Relaxed surfaces of Na3NbSe4 (P-421c)

Miller indices refer to the conventional cell with roughly a = 7.3 Å, c = 7.5 Å. A slab's termination, or an adsorbate's site, needn't be the most stable one. Unless it was free, the lattice is the bulk crystal's, which may come from another functional.

A (101) slab (12 Na, 4 Nb and 16 Se atoms), relaxed in r2SCAN+rVV10 with the first 8 atoms held:
32
Lattice="7.3174 0 0 0 10.52 0 0 0 25.3345" pbc="T T F"
Se 1.588 2.869 11.845
Se 4.849 7.853 12.13
Na 3.659 5.051 12.3
Na 3.659 0.17 12.667
Na 0 5.43 12.667
Na 0 0.549 13.034
Se 1.19 8.267 13.204
Se 5.246 2.731 13.49
Se 0.979 2.695 7.904
Na 7.284 5.553 8.03
Na 0.088 10.389 7.972
Se 5.606 7.975 8.207
Na 3.537 2.385 9.59
Se 2.282 6.198 9.71
Se 2.513 9.992 9.754
Nb 3.849 7.996 9.91
Nb 7.265 2.685 10.086
Se 5.71 4.511 10.193
Se 6.006 0.657 10.395
Na 0.12 8.292 10.54
Na 3.779 7.828 14.794
Se 2.348 4.944 14.939
Se 2.051 1.089 15.141
Nb 3.606 2.915 15.249
Nb 0.191 8.124 15.425
Se 6.172 6.128 15.58
Se 5.94 9.922 15.625
Na 7.196 3.216 15.744
Se 1.948 8.145 17.128
Na 3.626 0.047 17.305
Se 4.638 2.906 17.431
Na 3.746 5.731 17.362

A (100) slab (12 Na, 4 Nb and 16 Se atoms), relaxed in r2SCAN+rVV10 with the first 12 atoms held:
32
Lattice="7.3174 0 0 0 7.5582 0 0 0 28.9714" pbc="T T F"
Nb 3.659 0 12.656
Na 0 0.527 12.656
Na 3.659 3.779 12.656
Na 0 4.306 12.656
Se 2.071 6.191 13.847
Se 4.849 1.367 14.244
Se 1.19 2.412 14.727
Se 5.73 5.146 15.125
Na 0 0 16.315
Na 3.659 3.252 16.315
Nb 0 3.779 16.315
Na 3.659 7.031 16.315
Se 1.083 2.254 7.454
Se 5.709 5.18 7.72
Na 3.576 3.291 8.856
Nb 7.256 3.754 8.9
Na 0.008 7.544 9.127
Na 3.722 6.867 9.151
Se 1.576 5.131 10.072
Se 6.019 2.428 10.521
Se 2.459 1.341 11.056
Se 5.274 6.182 11.51
Se 1.615 5.155 17.461
Se 6.117 2.438 17.915
Se 2.361 1.351 18.45
Se 5.234 6.206 18.899
Na 3.667 3.794 19.844
Na 0.063 4.47 19.82
Nb 3.597 0.025 20.071
Na 7.235 0.488 20.115
Se 2.051 6.157 21.252
Se 4.742 1.525 21.518

A (001) slab (12 Na, 4 Nb and 16 Se atoms), relaxed in r2SCAN+rVV10:
32
Lattice="7.3174 0 0 0 7.3174 0 0 0 28.8917" pbc="T T F"
Se 5.742 1.272 7.295
Se 1.575 6.045 7.295
Na 0 3.659 8.113
Nb 0 0 8.58
Na 3.659 3.659 9.035
Na 3.659 0 9.155
Se 1.253 1.601 9.932
Se 6.064 5.716 9.932
Se 4.86 2.052 11.227
Se 2.458 5.265 11.227
Na 0 3.659 11.881
Na 0 0 12.456
Nb 3.659 3.659 12.578
Na 3.659 0 13.125
Se 2.053 2.461 13.909
Se 5.264 4.856 13.909
Se 5.712 1.197 14.983
Se 1.606 6.12 14.983
Na 0 3.659 15.767
Nb 0 0 16.314
Na 3.659 3.659 16.435
Na 3.659 0 17.011
Se 1.201 1.607 17.664
Se 6.116 5.711 17.664
Se 4.912 2.057 18.96
Se 2.405 5.26 18.96
Na 0 3.659 19.737
Na 0 0 19.856
Nb 3.659 3.659 20.312
Na 3.659 0 20.779
Se 2.083 2.386 21.596
Se 5.234 4.931 21.596

A (110) slab (12 Na, 4 Nb and 16 Se atoms), relaxed in r2SCAN+rVV10 with the first 8 atoms held:
32
Lattice="7.5582 0 0 0 10.3483 0 0 0 25.1683" pbc="T T F"
Se 1.367 0.281 11.961
Se 5.146 4.893 11.961
Na 3.252 2.587 12.584
Na 7.031 2.587 12.584
Na 0.527 7.761 12.584
Na 4.306 7.761 12.584
Se 5.146 0.281 13.207
Se 1.367 4.893 13.207
Na 0.044 2.721 7.862
Na 0.242 7.51 7.995
Se 1.171 10.277 7.983
Se 5.828 5.205 8.096
Se 2.491 3.396 9.469
Nb 4.065 5.166 9.792
Na 3.597 10.135 9.844
Se 5.88 1.739 9.913
Se 2.667 7.142 9.923
Nb 7.481 10.318 10.051
Na 0.234 5.201 10.431
Se 6.29 8.241 10.351
Na 4.013 5.201 14.737
Se 2.511 8.241 14.817
Nb 3.702 10.318 15.118
Se 6.446 7.142 15.245
Se 2.101 1.739 15.255
Na 7.376 10.135 15.325
Nb 0.286 5.166 15.377
Se 6.27 3.396 15.7
Se 2.048 5.205 17.073
Na 4.021 7.51 17.174
Se 4.95 10.277 17.185
Na 3.823 2.721 17.307

A (101) slab (18 Na, 6 Nb and 24 Se atoms), relaxed in r2SCAN+rVV10 with the first 24 atoms held:
48
Lattice="7.3174 0 0 0 10.52 0 0 0 30.5917" pbc="T T F"
Se 1.588 2.869 11.845
Se 4.849 7.853 12.13
Na 3.659 5.051 12.3
Na 3.659 0.17 12.667
Na 0 5.43 12.667
Na 0 0.549 13.034
Se 1.19 8.267 13.204
Se 5.246 2.731 13.49
Na 3.659 7.766 14.929
Se 2.468 4.972 15.106
Se 2.071 1.075 15.2
Nb 3.659 2.885 15.296
Nb 0 8.145 15.296
Se 5.73 9.956 15.392
Se 6.127 6.059 15.486
Na 0 3.264 15.663
Se 1.588 8.3 17.102
Se 4.849 2.763 17.388
Na 3.659 10.482 17.558
Na 0 0.34 17.924
Na 3.659 5.6 17.924
Na 0 5.979 18.291
Se 1.19 3.178 18.461
Se 5.246 8.161 18.747
Se 0.984 2.694 7.903
Na 7.287 5.554 8.026
Na 0.095 10.385 7.972
Se 5.606 7.974 8.205
Na 3.537 2.381 9.59
Se 2.279 6.196 9.72
Se 2.515 9.992 9.766
Nb 3.852 7.993 9.914
Nb 7.264 2.687 10.082
Se 5.707 4.509 10.188
Se 6.008 0.659 10.39
Na 0.118 8.292 10.531
Na 3.777 2.739 20.06
Se 2.349 10.371 20.202
Se 2.049 6.522 20.404
Nb 3.605 8.344 20.509
Nb 0.193 3.037 20.678
Se 6.174 1.039 20.825
Se 5.937 4.834 20.872
Na 7.196 8.65 21.002
Se 1.947 3.057 22.386
Na 3.754 0.646 22.62
Na 3.628 5.476 22.566
Se 4.642 8.336 22.688
